Relaxed structures from a DFT study of these cases:
- a Si vacancy with added 2 H near the interface of Si3N4 on Si(001)
- a Si vacancy near the interface of Si3N4 on Si(001)

They can include metastable forms and reference structures, such as a clean host or a free molecule. Learned potentials proposed many of the starting structures, and made any amorphous part.

A periodic cell (H20N72Si162, charge +2), relaxed in r2SCAN:
254
Lattice="11.5491 0 0 0 11.5491 0 0.5542 0.4135 28.1478" pbc="T T T"
N 6.86 3.527 0.024
N 11.401 5.032 0.086
Si 6.572 8.952 0.061
N 6.56 10.64 0.125
H 0.104 5.996 0.273
N 4.043 3.938 0.457
N 4.163 0.227 0.573
Si 9.719 0.455 0.806
Si 9.929 4.551 0.984
Si 9.73 8.463 0.974
Si 2.485 3.464 1.144
Si 5.644 3.795 1.214
Si 2.554 11.521 1.239
Si 2.821 7.72 1.324
Si 5.65 11.414 1.419
Si 5.217 7.826 1.552
Si 9.973 2.362 2.225
Si 2.13 5.657 2.337
Si 9.774 6.382 2.379
Si 5.89 5.799 2.513
Si 9.636 10.196 2.49
Si 5.997 1.913 2.582
Si 2.17 9.632 2.572
Si 2.272 1.804 2.703
Si 5.725 9.67 2.937
Si 8.041 2.146 3.732
Si 0.192 6.039 3.695
Si 0.207 2.134 3.791
Si 7.879 6.033 3.775
Si 0.107 9.87 3.767
Si 3.967 5.755 3.885
Si 7.835 9.825 3.968
Si 4.148 1.915 4.056
Si 3.842 9.717 4.222
Si 0.189 4.095 5.107
Si 7.934 4.062 5.122
Si 0.179 7.905 5.132
Si 0.172 0.207 5.196
Si 7.901 0.251 5.236
Si 4.047 3.91 5.299
Si 3.948 7.677 5.316
Si 7.861 7.855 5.259
Si 4.006 0.104 5.495
Si 9.839 4.039 6.515
Si 9.822 0.157 6.609
Si 2.066 4.008 6.562
Si 6.018 4.009 6.559
Si 2.021 7.816 6.615
Si 5.923 7.804 6.603
Si 9.838 7.816 6.554
Si 2.015 0.179 6.693
Si 6.013 0.162 6.687
Si 9.832 2.138 7.918
Si 9.823 9.725 7.938
Si 2.043 2.133 7.988
Si 5.976 2.126 7.978
Si 2.057 5.9 7.965
Si 5.958 5.897 7.969
Si 9.85 5.909 7.956
Si 2.062 9.737 7.971
Si 5.963 9.724 7.968
Si 4.008 2.127 9.299
Si 7.919 2.145 9.295
Si 3.994 5.907 9.307
Si 7.899 5.943 9.286
Si 4.007 9.735 9.302
Si 7.893 9.694 9.303
Si 11.703 2.124 9.366
Si 0.201 5.846 9.389
Si 11.719 9.695 9.356
Si 7.919 11.696 10.523
Si 3.995 11.698 10.582
Si 11.708 11.686 10.614
Si 4 4.02 10.721
Si 7.922 4.077 10.681
Si 3.993 7.805 10.7
Si 7.855 7.796 10.735
Si 0.258 3.972 10.846
Si 11.724 7.757 10.751
Si 5.986 0.18 11.811
Si 9.78 11.65 11.937
Si 5.96 4.129 11.997
Si 2.079 11.67 11.954
Si 9.816 4.058 12.087
Si 2.108 7.728 12.135
Si 9.781 7.745 12.091
Si 5.887 7.816 12.103
Si 2.22 3.906 12.294
Si 5.98 2.109 13.115
Si 9.771 2.041 13.235
Si 5.937 9.89 13.232
Si 9.775 9.732 13.309
Si 2.027 9.764 13.296
Si 2.158 1.831 13.574
Si 5.861 5.911 13.588
Si 9.796 5.898 13.595
Si 2.148 5.859 13.678
H 4.78 2.141 13.984
Si 7.824 2.061 14.491
Si 3.988 10.18 14.494
Si 11.632 1.96 14.604
Si 7.831 9.684 14.612
Si 11.658 9.752 14.695
Si 7.798 5.853 14.915
Si 11.737 5.906 15.008
Si 4.021 6.052 15.199
Si 3.353 0.74 15.491
Si 7.878 11.699 15.775
Si 4.097 8.383 15.937
H 4.551 1.472 16.041
Si 11.454 11.68 16.031
Si 7.828 3.755 16.067
Si 11.685 3.758 16.078
Si 7.783 7.871 16.14
Si 11.801 7.98 16.244
H 9.574 9.816 17.136
Si 1.822 0.299 17.324
Si 9.573 0.686 17.337
Si 9.755 3.153 17.295
Si 9.723 8.333 17.332
Si 3.959 4.316 17.434
Si 5.909 8.561 17.394
Si 2.324 8.743 17.352
Si 6.465 11.706 17.533
Si 6.179 3.247 17.683
Si 1.73 3.318 17.761
N 6.075 10.183 18.151
N 2.107 10.326 18.196
N 6.359 1.554 18.498
N 1.546 1.662 18.468
N 2.75 7.454 18.481
N 5.61 7.473 18.714
N 9.782 4.008 18.88
N 1.261 4.571 18.927
H 11.56 7.218 18.874
N 6.682 4.35 18.967
H 6.44 7.053 19.12
N 3.998 5.073 19.234
H 6.024 10.1 19.166
Si 4.148 6.899 19.355
N 11.125 9.924 19.418
Si 9.903 11.173 19.448
Si 1.337 7.373 19.492
Si 9.809 8.74 19.641
Si 8.238 4.088 19.71
Si 11.286 4.269 19.773
Si 1.246 10.2 19.75
Si 0.759 1.392 20.061
N 10.65 0.907 20.229
Si 5.39 4.286 20.171
N 8.762 10.101 20.187
Si 6.454 1.693 20.276
Si 2.382 4.911 20.251
H 10.027 1.67 20.475
N 1.661 8.773 20.481
N 7.841 2.637 20.646
N 5.11 2.699 20.68
N 0.512 2.96 20.659
N 1.728 6.375 20.776
N 1.587 11.563 20.793
H 4.014 10.314 20.854
N 9.275 7.765 20.991
N 8.39 5.065 21.122
N 4.133 7.152 21.115
H 6.056 8.533 21.238
N 10.947 5.088 21.279
N 5.999 0.559 21.513
Si 2.565 7.766 21.497
N 5.747 5.142 21.596
H 6.538 5.773 21.563
Si 8.341 9.216 21.632
N 3.103 4.396 21.741
Si 9.599 6.173 21.712
N 6.606 9.228 21.738
N 3.986 10.411 21.87
Si 8.323 3.601 22.03
Si 11.258 3.509 22.06
Si 4.886 1.793 22.165
Si 4.271 5.722 22.2
Si 2.646 11.486 22.227
N 3.174 1.591 22.337
Si 5.693 10.573 22.32
N 9.802 2.784 22.392
H 11.587 8.825 22.544
Si 2.516 3.122 22.813
H 11.029 11.563 22.803
N 11.309 7.98 23.033
N 2.42 8.098 23.084
N 0.841 3.059 23.211
N 8.966 9.536 23.248
N 9.309 6.421 23.438
N 8.002 3.809 23.725
N 5.451 2.037 23.806
N 2.102 10.849 23.793
N 10.899 11.522 23.813
N 8.232 0.945 23.855
Si 9.12 2.409 23.921
N 4.233 5.962 23.892
Si 1.115 7.44 23.915
Si 9.831 8.088 23.852
N 6.053 10.833 24.013
N 1.377 5.796 24.057
H 4.444 7.92 24.246
Si 9.237 11.082 24.192
N 3.114 3.55 24.332
Si 2.68 9.259 24.309
Si 6.6 0.887 24.455
H 0.619 5.286 24.508
Si 8.405 5.329 24.503
Si 2.837 5.214 24.74
N 4.315 8.836 24.667
Si 12.002 2.754 24.84
Si 0.808 11.549 24.778
N 7.054 6.308 24.881
Si 5.506 5.653 25.015
N 10.298 2.515 25.077
Si 4.477 2.804 25.064
N 1.417 8.441 25.305
Si 5.568 9.77 25.301
N 1.315 1.495 25.521
N 10.114 8.405 25.563
N 5.245 4.151 25.777
N 11.963 4.104 25.885
N 8.818 10.841 25.862
N 9.127 4.883 26.023
N 11.909 10.717 26.148
N 6.585 1.017 26.191
N 3.935 1.741 26.306
Si 10.328 3.729 26.259
N 6.99 8.844 26.281
Si 11.682 9.04 26.267
Si 6.777 7.083 26.447
Si 8.829 9.229 26.365
N 2.822 5.343 26.473
N 4.744 10.587 26.517
N 5.195 6.53 26.555
Si 2.317 1.722 26.942
Si 5.042 0.641 27.003
H 4.052 10.042 27.014
Si 8.01 11.943 27.042
Si 4.45 5.07 27.068
Si 1.424 4.584 27.157
H 10.306 3.252 27.638
Si 8.587 5.08 27.693
N 7.796 6.582 27.688
Si 12.009 11.078 27.831
N 9.047 1.335 27.902
N 2.064 3.189 27.93
H 3 8.317 28.038
N 11.617 9.246 28.029
N 2.047 11.889 27.992
H 7.761 2.974 28.124
H 8.384 7.31 28.084
N 8.852 9.001 28.07

A periodic cell (H20N72Si162, charge +1, net moment 1 μB), relaxed in r2SCAN:
254
Lattice="11.5491 0 0 0 11.5491 0 0.5542 0.4135 28.1478" pbc="T T T"
N 6.863 3.529 0.026
N 11.405 5.03 0.082
Si 6.571 8.952 0.053
N 6.564 10.64 0.123
H 0.112 5.992 0.27
N 4.043 3.936 0.458
N 4.164 0.225 0.569
Si 9.72 0.46 0.799
Si 9.931 4.556 0.981
Si 9.728 8.466 0.975
Si 2.485 3.465 1.144
Si 5.644 3.799 1.214
Si 2.556 11.523 1.239
Si 2.818 7.728 1.326
Si 5.651 11.418 1.414
Si 5.214 7.835 1.548
Si 9.973 2.368 2.223
Si 2.13 5.665 2.34
Si 9.775 6.389 2.376
Si 5.888 5.808 2.507
Si 9.636 10.206 2.484
Si 5.995 1.92 2.581
Si 2.167 9.64 2.576
Si 2.271 1.809 2.705
Si 5.72 9.681 2.931
Si 8.039 2.163 3.73
Si 0.19 6.054 3.698
Si 0.205 2.148 3.793
Si 7.876 6.049 3.769
Si 0.103 9.885 3.769
Si 3.968 5.771 3.885
Si 7.829 9.85 3.955
Si 4.148 1.931 4.058
Si 3.842 9.735 4.221
Si 0.184 4.111 5.112
Si 7.931 4.082 5.119
Si 0.171 7.922 5.137
Si 0.166 0.223 5.2
Si 7.895 0.27 5.231
Si 7.852 7.884 5.238
Si 4.047 3.929 5.302
Si 3.95 7.698 5.315
Si 4.005 0.122 5.497
Si 9.829 4.065 6.519
Si 9.812 7.85 6.544
Si 9.81 0.18 6.609
Si 2.064 4.033 6.565
Si 6.019 4.034 6.562
Si 2.023 7.843 6.611
Si 5.929 7.835 6.596
Si 2.013 0.201 6.694
Si 6.012 0.185 6.689
Si 9.811 2.16 7.919
Si 9.813 5.953 7.944
Si 9.807 9.752 7.941
Si 2.038 2.156 7.987
Si 5.975 2.15 7.98
Si 2.055 5.933 7.963
Si 5.963 5.933 7.963
Si 5.968 9.749 7.972
Si 2.066 9.76 7.974
Si 4.005 2.158 9.296
Si 7.906 2.159 9.316
Si 11.715 5.937 9.344
Si 4.006 5.956 9.294
Si 7.881 5.953 9.316
Si 7.887 9.718 9.326
Si 11.712 9.73 9.345
Si 4.016 9.766 9.306
Si 11.687 2.161 9.352
Si 4.013 0.182 10.583
Si 7.907 0.168 10.563
Si 11.701 0.167 10.597
Si 3.993 4.07 10.691
Si 7.87 4.077 10.722
Si 4.01 7.843 10.712
Si 11.72 4.072 10.753
Si 7.861 7.815 10.757
Si 11.732 7.815 10.765
Si 2.081 0.186 11.919
Si 5.973 0.189 11.868
Si 9.794 11.668 11.95
Si 2.117 4.099 12.121
Si 5.901 4.1 12.061
Si 9.792 4.08 12.089
Si 5.899 7.825 12.129
Si 9.792 7.78 12.115
Si 2.129 7.834 12.152
Si 5.992 2.086 13.225
Si 9.795 2.06 13.244
Si 2.027 2.079 13.292
Si 9.792 9.762 13.345
Si 2.071 9.877 13.337
Si 5.976 9.883 13.28
Si 5.861 5.91 13.613
Si 9.794 5.914 13.603
Si 2.145 5.937 13.658
H 3.092 2.027 14.334
H 4.924 2.011 14.262
Si 7.886 2.009 14.519
Si 11.67 2.016 14.582
Si 4.044 10.174 14.562
Si 7.865 9.742 14.673
Si 11.698 9.788 14.71
Si 7.806 5.846 14.936
Si 11.748 5.929 15.005
Si 4.019 6.035 15.218
Si 7.859 11.718 15.921
Si 4.119 8.359 15.974
Si 11.623 11.729 16.019
Si 7.84 3.731 16.067
Si 11.705 3.781 16.088
Si 7.77 7.873 16.146
Si 4.025 0.344 16.205
Si 11.82 7.993 16.244
H 9.596 9.805 17.153
Si 9.677 0.674 17.305
Si 9.778 3.143 17.293
Si 9.729 8.316 17.318
Si 1.961 0.262 17.407
Si 3.972 4.27 17.426
Si 2.332 8.715 17.381
Si 6.061 11.704 17.407
Si 5.92 8.568 17.459
Si 6.193 3.192 17.689
Si 1.744 3.292 17.774
N 6.125 10.143 18.211
N 2.087 10.267 18.262
N 6.336 1.54 18.481
N 1.579 1.638 18.51
N 2.752 7.43 18.513
N 5.633 7.375 18.7
N 9.793 3.993 18.884
N 1.269 4.544 18.939
H 6.408 6.742 18.875
H 11.564 7.187 18.883
H 6.88 10.105 18.909
N 6.689 4.335 18.961
N 4.002 5.038 19.24
Si 4.16 6.862 19.362
Si 9.914 11.161 19.429
Si 1.335 7.341 19.515
N 11.118 9.896 19.46
Si 9.809 8.716 19.626
Si 8.243 4.066 19.705
Si 11.291 4.249 19.779
Si 1.231 10.159 19.799
Si 0.759 1.363 20.084
N 8.735 10.077 20.138
Si 6.448 1.664 20.236
Si 5.402 4.261 20.169
N 10.65 0.869 20.273
Si 2.395 4.882 20.256
H 10.027 1.644 20.478
N 1.637 8.73 20.526
N 7.834 2.621 20.645
N 5.114 2.683 20.685
N 0.507 2.936 20.67
N 1.726 6.335 20.795
N 1.582 11.533 20.824
H 4.031 10.296 20.851
N 9.292 7.758 20.994
H 6.153 8.699 20.998
N 8.395 5.05 21.116
N 4.127 7.117 21.122
N 10.948 5.072 21.286
N 6.007 0.547 21.51
H 6.517 5.792 21.536
Si 2.566 7.724 21.513
N 5.76 5.121 21.596
Si 8.354 9.212 21.621
Si 9.598 6.158 21.706
N 6.625 9.201 21.748
N 3.111 4.369 21.751
N 3.998 10.391 21.869
Si 8.314 3.587 22.023
Si 11.256 3.495 22.065
Si 4.899 1.777 22.157
Si 4.281 5.696 22.197
Si 2.662 11.464 22.232
N 3.183 1.57 22.346
Si 5.71 10.558 22.303
N 9.798 2.778 22.399
H 11.6 8.792 22.521
Si 2.52 3.099 22.815
H 11.037 11.566 22.802
N 11.319 7.97 23.045
N 2.432 8.073 23.101
N 0.842 3.044 23.216
N 8.977 9.533 23.242
N 9.309 6.414 23.436
N 7.998 3.803 23.726
N 5.457 2.024 23.806
Si 9.835 8.081 23.846
N 2.116 10.831 23.804
N 10.909 11.517 23.813
N 8.237 0.936 23.858
Si 9.117 2.405 23.922
N 4.239 5.941 23.892
Si 1.12 7.426 23.926
N 6.066 10.814 24.004
N 1.379 5.781 24.063
H 4.461 7.918 24.23
Si 9.246 11.076 24.187
N 3.114 3.533 24.338
Si 2.688 9.24 24.317
Si 6.603 0.872 24.445
H 0.62 5.267 24.506
Si 8.406 5.323 24.497
Si 2.841 5.198 24.736
N 4.322 8.817 24.681
Si 12 2.74 24.842
Si 0.818 11.536 24.776
N 7.057 6.301 24.885
Si 5.51 5.641 25.013
N 10.295 2.506 25.081
Si 4.484 2.792 25.06
N 1.422 8.426 25.318
Si 5.574 9.762 25.294
N 1.315 1.484 25.525
N 10.115 8.396 25.562
N 5.249 4.139 25.779
N 11.963 4.09 25.889
N 8.825 10.835 25.86
N 9.129 4.879 26.022
N 11.913 10.708 26.147
N 6.588 1.005 26.185
N 3.938 1.733 26.306
Si 10.326 3.722 26.259
N 6.994 8.839 26.282
Si 11.683 9.032 26.268
Si 6.778 7.076 26.446
Si 8.833 9.223 26.363
N 2.825 5.333 26.47
N 4.751 10.578 26.515
N 5.199 6.519 26.557
Si 2.32 1.717 26.94
Si 5.045 0.632 26.998
H 4.052 10.034 27.003
Si 8.014 11.939 27.035
Si 4.452 5.06 27.065
Si 1.426 4.578 27.154
H 10.303 3.256 27.642
Si 8.59 5.08 27.69
N 7.798 6.58 27.689
Si 12.011 11.076 27.828
N 9.046 1.335 27.896
N 2.066 3.184 27.931
H 2.995 8.327 28.042
N 11.616 9.245 28.031
N 2.049 11.886 27.993
H 7.759 2.975 28.123
H 8.386 7.31 28.082
N 8.852 8.999 28.07

A periodic cell (H20N72Si162), relaxed in r2SCAN:
254
Lattice="11.5491 0 0 0 11.5491 0 0.5542 0.4135 28.1478" pbc="T T T"
N 6.866 3.536 0.027
Si 6.57 8.956 0.045
N 11.41 5.034 0.086
N 6.571 10.643 0.129
H 0.113 6 0.259
N 4.042 3.94 0.46
N 4.168 0.231 0.578
Si 9.723 0.466 0.789
Si 9.932 4.568 0.978
Si 9.725 8.471 0.972
Si 2.486 3.467 1.139
Si 5.643 3.807 1.208
Si 2.559 11.527 1.24
Si 2.822 7.74 1.317
Si 5.658 11.425 1.413
Si 5.215 7.846 1.544
Si 9.976 2.383 2.208
Si 2.134 5.678 2.328
Si 9.777 6.403 2.37
Si 5.888 5.819 2.496
Si 9.637 10.219 2.472
Si 5.999 1.933 2.572
Si 2.174 9.649 2.573
Si 2.276 1.82 2.701
Si 5.724 9.69 2.928
Si 8.043 2.19 3.71
Si 0.197 6.078 3.683
Si 0.211 2.177 3.774
Si 7.876 6.068 3.754
Si 0.108 9.908 3.752
Si 3.971 5.792 3.876
Si 7.834 9.87 3.944
Si 4.154 1.955 4.049
Si 3.848 9.755 4.217
Si 0.194 4.139 5.094
Si 7.937 4.107 5.104
Si 0.181 7.949 5.115
Si 0.176 0.254 5.17
Si 7.897 0.302 5.203
Si 7.858 7.902 5.221
Si 4.053 3.954 5.293
Si 3.958 7.719 5.309
Si 4.012 0.148 5.483
Si 6.029 4.064 6.547
Si 9.84 4.102 6.499
Si 9.822 7.879 6.514
Si 9.818 0.226 6.563
Si 2.068 4.065 6.552
Si 2.026 7.874 6.595
Si 5.941 7.864 6.584
Si 2.017 0.235 6.67
Si 6.022 0.218 6.666
Si 9.826 2.195 7.888
Si 2.058 5.968 7.949
Si 5.98 5.963 7.949
Si 9.831 5.99 7.924
Si 2.068 9.798 7.947
Si 5.984 9.787 7.949
Si 9.813 9.804 7.871
Si 2.044 2.186 7.968
Si 5.988 2.18 7.962
Si 4.016 2.191 9.271
Si 7.928 2.199 9.288
Si 11.693 2.193 9.331
Si 4.014 6.001 9.27
Si 7.907 6.002 9.295
Si 11.727 5.973 9.344
Si 4.024 9.813 9.269
Si 7.922 9.783 9.276
Si 11.692 9.781 9.286
Si 7.934 0.215 10.54
Si 4.023 0.219 10.559
Si 11.692 0.198 10.566
Si 4.015 4.109 10.652
Si 7.919 4.117 10.687
Si 11.739 4.088 10.748
Si 4.018 7.899 10.675
Si 7.897 7.895 10.699
Si 11.712 7.892 10.715
Si 5.994 0.259 11.832
Si 2.077 0.228 11.882
Si 5.944 4.171 11.987
Si 5.94 7.955 12.047
Si 9.809 11.699 11.95
Si 2.163 4.114 12.11
Si 9.819 4.085 12.098
Si 9.798 7.808 12.099
Si 2.105 7.94 12.075
Si 5.979 2.17 13.17
Si 2.083 2.084 13.27
Si 9.814 2.07 13.279
Si 9.789 9.783 13.333
Si 2.079 9.952 13.335
Si 5.956 9.983 13.283
Si 2.096 6.035 13.514
Si 5.933 6.036 13.463
Si 9.807 5.929 13.595
H 4.76 2.134 14.027
Si 7.851 2.018 14.531
Si 11.75 2.019 14.607
Si 4.029 10.418 14.585
Si 7.857 9.766 14.66
Si 11.697 9.795 14.696
Si 4.027 6.434 14.783
Si 7.798 5.855 14.912
Si 11.778 5.925 14.987
H 3.988 3.867 15.667
Si 4.119 8.534 15.917
Si 7.827 11.718 15.939
Si 11.626 11.713 16.026
Si 7.841 3.733 16.084
Si 11.767 3.777 16.12
Si 7.769 7.88 16.118
Si 11.836 7.986 16.224
Si 3.977 0.588 16.334
Si 3.996 2.941 16.841
H 9.612 9.787 17.144
Si 9.673 0.677 17.301
Si 9.803 3.158 17.279
Si 9.735 8.295 17.299
Si 5.911 8.522 17.444
Si 2.343 8.672 17.394
Si 1.934 11.735 17.468
Si 6.041 11.65 17.47
Si 6.233 3.061 17.725
Si 1.777 3.15 17.827
N 6.101 10.077 18.23
N 2.064 10.196 18.298
N 2.763 7.4 18.515
N 6.451 1.435 18.552
N 1.468 1.526 18.564
H 6.317 6.547 18.627
N 5.634 7.302 18.65
N 9.807 3.972 18.888
H 11.589 7.131 18.883
H 6.843 10.033 18.942
N 6.671 4.266 18.961
N 1.347 4.434 18.974
N 4.03 5.053 19.427
Si 4.174 6.786 19.37
Si 9.879 11.134 19.438
Si 1.358 7.292 19.527
N 11.092 9.873 19.474
Si 9.791 8.688 19.614
Si 8.242 4.034 19.708
Si 11.329 4.201 19.786
Si 1.206 10.106 19.828
Si 0.683 1.294 20.138
N 8.692 10.034 20.112
Si 5.375 4.247 20.183
Si 6.475 1.631 20.286
Si 2.491 4.848 20.26
N 10.576 0.8 20.365
H 9.962 1.58 20.579
N 1.614 8.681 20.553
N 5.124 2.645 20.697
N 7.846 2.605 20.683
N 0.454 2.87 20.697
N 1.765 6.291 20.799
H 4.01 10.229 20.884
N 1.542 11.479 20.869
N 9.292 7.739 20.995
N 8.401 5.038 21.109
H 6.097 8.594 21.113
N 4.169 7.145 21.157
N 10.963 5.053 21.282
Si 2.587 7.688 21.522
N 6.013 0.522 21.554
H 6.531 5.746 21.579
Si 8.335 9.185 21.61
N 5.79 5.059 21.657
Si 9.608 6.137 21.695
N 3.105 4.338 21.812
N 6.612 9.173 21.776
N 3.989 10.373 21.895
Si 8.297 3.596 22.042
Si 11.248 3.484 22.08
Si 4.885 1.76 22.167
Si 4.301 5.677 22.2
Si 2.649 11.441 22.249
Si 5.7 10.535 22.323
N 3.17 1.544 22.371
N 9.784 2.797 22.437
H 11.602 8.747 22.479
Si 2.511 3.08 22.845
H 11.032 11.559 22.807
N 11.315 7.959 23.048
N 2.425 8.056 23.111
N 0.828 3.025 23.237
N 8.972 9.529 23.232
N 9.303 6.405 23.43
N 5.444 2.016 23.821
N 7.978 3.805 23.751
Si 9.828 8.076 23.834
N 2.11 10.815 23.828
N 10.903 11.513 23.818
N 8.227 0.934 23.867
Si 9.099 2.41 23.944
N 4.235 5.931 23.905
Si 1.112 7.411 23.927
N 6.056 10.802 24.026
N 1.368 5.768 24.078
Si 9.238 11.072 24.18
H 4.45 7.904 24.255
Si 2.677 9.221 24.323
Si 6.591 0.864 24.448
N 3.095 3.514 24.377
H 0.609 5.252 24.515
Si 8.401 5.326 24.498
Si 2.838 5.189 24.736
N 4.309 8.804 24.706
Si 0.811 11.525 24.782
Si 11.983 2.727 24.856
N 7.054 6.303 24.895
Si 5.507 5.634 25.015
N 10.276 2.493 25.109
Si 4.479 2.787 25.072
N 1.411 8.408 25.327
Si 5.561 9.754 25.309
N 1.302 1.472 25.541
N 10.106 8.389 25.559
N 5.249 4.134 25.791
N 11.953 4.078 25.904
N 8.822 10.831 25.859
N 9.131 4.891 26.027
N 6.584 1.001 26.192
N 11.905 10.697 26.153
N 3.935 1.725 26.319
Si 10.316 3.723 26.269
N 6.989 8.837 26.293
Si 11.676 9.021 26.267
Si 8.83 9.22 26.358
N 2.821 5.334 26.477
Si 6.772 7.074 26.452
N 4.753 10.569 26.54
N 5.196 6.517 26.566
Si 2.316 1.713 26.943
Si 5.045 0.628 27.005
H 4.033 10.037 27.011
Si 8.014 11.938 27.031
Si 4.447 5.061 27.064
Si 1.425 4.576 27.155
H 10.283 3.272 27.658
Si 8.592 5.09 27.691
N 7.792 6.585 27.701
Si 12.011 11.069 27.828
N 9.045 1.337 27.892
N 2.064 3.183 27.936
H 2.996 8.344 28.035
N 11.616 9.238 28.035
N 2.049 11.882 28
H 7.758 2.981 28.117
H 8.384 7.317 28.082
N 8.851 9 28.068
